Relaxed structures: Fm-3m Rh2P(100) on Fm-3m TiN(100)

5 cells of Rh2P(100) on 9 of TiN(100), with [031] along [011]; the film is strained by +3.3% and +3.3% in the plane and −1.0% along its normal. The learned potential PET-MAD placed the film on the substrate, for up to three pairs of terminations. DFT then relaxed up to 6 Å on each side of the interface, with the rest of the substrate held and the rest of the film rigid, and the same atoms of each slab alone.

The interface (54 N, 25 P, 50 Rh and 54 Ti atoms), relaxed in r2SCAN+rVV10:
183
Lattice="8.9787 0 0 0 8.9787 0 0 0 38.4" pbc="T T F"
N 0.001 0 6.882
N 2.994 0 6.882
N 5.987 0 6.882
N 0.001 2.993 6.882
N 2.994 2.993 6.882
N 5.987 2.993 6.882
N 0.001 5.985 6.882
N 2.994 5.985 6.882
N 5.987 5.985 6.882
Ti 1.496 1.494 7.065
Ti 4.489 1.494 7.065
Ti 7.482 1.494 7.065
Ti 1.496 4.487 7.065
Ti 4.489 4.487 7.065
Ti 7.482 4.487 7.065
Ti 1.496 7.48 7.065
Ti 4.489 7.48 7.065
Ti 7.482 7.48 7.065
N 1.496 1.495 9.046
N 4.489 1.495 9.046
N 7.482 1.495 9.046
N 1.496 4.488 9.046
N 4.489 4.488 9.046
N 7.482 4.488 9.046
N 1.496 7.481 9.046
N 4.489 7.481 9.046
N 7.482 7.481 9.046
Ti 2.991 2.991 9.066
Ti 5.984 2.991 9.066
Ti 8.976 2.991 9.066
Ti 2.991 5.984 9.066
Ti 5.984 5.984 9.066
Ti 8.976 5.984 9.066
Ti 2.991 8.977 9.066
Ti 5.984 8.977 9.066
Ti 8.976 8.977 9.066
Ti 1.494 1.496 11.146
Ti 4.487 1.496 11.146
Ti 7.48 1.496 11.146
Ti 1.494 4.489 11.146
Ti 4.487 4.489 11.146
Ti 7.48 4.489 11.146
Ti 1.494 7.482 11.146
Ti 4.487 7.482 11.146
Ti 7.48 7.482 11.146
N -0.001 2.992 11.175
N 2.992 2.992 11.175
N 5.985 2.992 11.175
N -0.001 5.984 11.175
N 2.992 5.984 11.175
N 5.985 5.984 11.175
N -0.001 8.977 11.175
N 2.992 8.977 11.175
N 5.985 8.977 11.175
N 7.484 1.499 13.249
N 4.485 4.487 13.249
N 7.481 4.494 13.25
Ti 5.996 0.007 13.283
Ti 8.976 0.002 13.255
N 1.5 1.498 13.256
N 4.486 1.49 13.252
Ti 3.005 2.995 13.278
Ti 5.982 2.993 13.265
Ti 8.965 2.991 13.277
N 1.49 4.486 13.258
Ti 2.991 5.981 13.258
Ti 5.971 5.976 13.28
Ti 8.973 5.998 13.278
N 1.494 7.482 13.256
N 4.488 7.48 13.252
N 7.478 7.483 13.252
Ti 2.993 8.965 13.277
Ti 1.488 1.474 15.345
Ti 4.516 1.496 15.34
Ti 7.513 1.506 15.332
Ti 1.504 4.511 15.349
Ti 4.452 4.475 15.337
Ti 7.459 4.49 15.335
Ti 4.462 7.44 15.336
Ti 1.488 7.48 15.344
Ti 7.504 7.526 15.335
N 0.006 0.01 15.432
N 0.002 3.01 15.403
N 2.993 2.973 15.409
N 5.984 2.992 15.407
N 2.981 5.974 15.432
N 5.981 5.99 15.405
N 8.957 5.991 15.408
N 3.008 8.97 15.405
N 5.984 8.973 15.404
Ti 8.975 3.072 17.447
N 1.49 7.483 17.436
Ti 6.018 8.977 17.444
N 1.538 1.491 17.452
N 4.516 1.452 17.5
N 7.517 1.522 17.469
Ti 3.032 2.898 17.465
Ti 6.021 3.008 17.544
N 1.446 4.492 17.467
N 4.456 4.462 17.473
N 7.46 4.527 17.481
Ti 5.939 5.988 17.455
Ti 8.901 6.057 17.46
N 4.478 7.427 17.466
N 7.484 7.535 17.465
Ti 3.04 8.901 17.452
Ti 2.945 5.924 17.628
Ti 0.033 0.066 17.65
Rh 2 1.344 19.518
Rh 0.893 4.659 19.536
Rh 1.48 7.478 19.526
Rh 4.678 0.651 19.557
Rh 8.339 1.858 19.554
Rh 3.5 4.161 19.567
Rh 7.161 5.224 19.571
Rh 4.41 6.835 19.56
Rh 7.53 8.092 19.567
Rh 5.829 2.924 19.828
P 8.738 6.481 20.863
P 3.188 8.413 20.899
P 6.761 1.035 20.97
P 1.492 2.99 21.022
P 5.18 4.92 20.956
Rh 5.04 0.287 22.245
Rh 2.377 1.182 22.221
Rh 8.664 2.05 22.214
Rh 3.308 3.899 22.223
Rh 0.598 4.769 22.233
Rh 6.913 5.683 22.247
Rh 4.188 6.604 22.231
Rh 1.476 7.462 22.23
Rh 7.762 8.334 22.23
Rh 6.011 2.991 22.358
P 0.582 0.28 23.606
P 4.173 2.092 23.619
P 7.804 3.869 23.626
P 2.401 5.679 23.612
P 5.983 7.47 23.628
Rh 5.086 0.286 24.949
Rh 2.393 1.183 24.949
Rh 8.678 2.081 24.949
Rh 5.984 2.979 24.949
Rh 3.29 3.877 24.949
Rh 0.597 4.775 24.949
Rh 6.882 5.673 24.949
Rh 4.188 6.571 24.949
Rh 1.495 7.469 24.949
Rh 7.78 8.366 24.949
P 6.882 1.183 26.309
P 1.495 2.979 26.309
P 5.086 4.775 26.309
P 8.678 6.571 26.309
P 3.29 8.366 26.309
Rh 5.085 0.284 27.66
Rh 2.391 1.183 27.659
Rh 8.677 2.08 27.66
Rh 5.983 2.978 27.659
Rh 3.289 3.876 27.66
Rh 0.596 4.774 27.659
Rh 6.881 5.671 27.66
Rh 4.187 6.57 27.659
Rh 1.494 7.467 27.66
Rh 7.779 8.366 27.659
P 0.598 0.287 28.979
P 4.189 2.083 28.979
P 7.781 3.878 28.979
P 2.393 5.674 28.979
P 5.985 7.47 28.979
Rh 5.092 0.289 30.375
Rh 2.398 1.186 30.375
Rh 8.683 2.084 30.375
Rh 5.989 2.982 30.375
Rh 3.296 3.88 30.375
Rh 0.602 4.778 30.375
Rh 6.887 5.676 30.375
Rh 4.194 6.574 30.375
Rh 1.5 7.471 30.375
Rh 7.785 8.369 30.375
P 6.887 1.186 31.502
P 1.5 2.981 31.502
P 5.092 4.777 31.502
P 8.683 6.573 31.502
P 3.296 8.369 31.502

The strained slab of Fm-3m Rh2P(100) alone (25 P and 50 Rh atoms), relaxed in r2SCAN+rVV10:
75
Lattice="8.9787 0 0 0 8.9787 0 0 0 25.6" pbc="T T F"
Rh 5.089 0.288 6.87
Rh 2.395 1.185 6.87
Rh 8.679 2.085 6.87
Rh 5.986 2.981 6.87
Rh 3.292 3.88 6.87
Rh 0.6 4.778 6.87
Rh 6.884 5.675 6.87
Rh 4.191 6.573 6.87
Rh 1.498 7.471 6.87
Rh 7.783 8.369 6.87
P 6.883 1.184 8.1
P 1.495 2.98 8.099
P 5.087 4.776 8.099
P 8.679 6.572 8.099
P 3.292 8.367 8.099
Rh 5.085 0.284 9.49
Rh 2.392 1.182 9.49
Rh 8.677 2.08 9.49
Rh 5.983 2.978 9.49
Rh 3.29 3.876 9.49
Rh 0.596 4.773 9.49
Rh 6.881 5.671 9.49
Rh 4.187 6.569 9.49
Rh 1.494 7.467 9.49
Rh 7.779 8.365 9.49
P 0.596 0.283 10.833
P 4.187 2.079 10.833
P 7.779 3.875 10.833
P 2.391 5.671 10.833
P 5.983 7.466 10.833
Rh 5.085 0.283 12.175
Rh 2.391 1.181 12.175
Rh 8.676 2.079 12.175
Rh 5.982 2.977 12.175
Rh 3.289 3.874 12.175
Rh 0.595 4.772 12.175
Rh 6.88 5.67 12.175
Rh 4.187 6.568 12.175
Rh 1.493 7.466 12.175
Rh 7.778 8.364 12.175
P 6.88 1.181 13.536
P 1.493 2.977 13.536
P 5.085 4.772 13.536
P 8.676 6.568 13.536
P 3.289 8.364 13.536
Rh 5.083 0.281 14.886
Rh 2.39 1.18 14.885
Rh 8.675 2.077 14.886
Rh 5.981 2.976 14.885
Rh 3.288 3.873 14.886
Rh 0.594 4.772 14.885
Rh 6.879 5.669 14.886
Rh 4.186 6.567 14.885
Rh 1.492 7.464 14.886
Rh 7.777 8.363 14.885
P 0.596 0.284 16.205
P 4.188 2.08 16.205
P 7.779 3.876 16.205
P 2.392 5.671 16.205
P 5.984 7.467 16.205
Rh 5.09 0.286 17.601
Rh 2.396 1.184 17.601
Rh 8.682 2.082 17.601
Rh 5.988 2.979 17.601
Rh 3.294 3.877 17.601
Rh 0.601 4.775 17.601
Rh 6.886 5.673 17.601
Rh 4.192 6.571 17.601
Rh 1.499 7.469 17.601
Rh 7.784 8.367 17.601
P 6.886 1.183 18.728
P 1.499 2.979 18.728
P 5.09 4.774 18.728
P 8.682 6.57 18.728
P 3.294 8.366 18.728
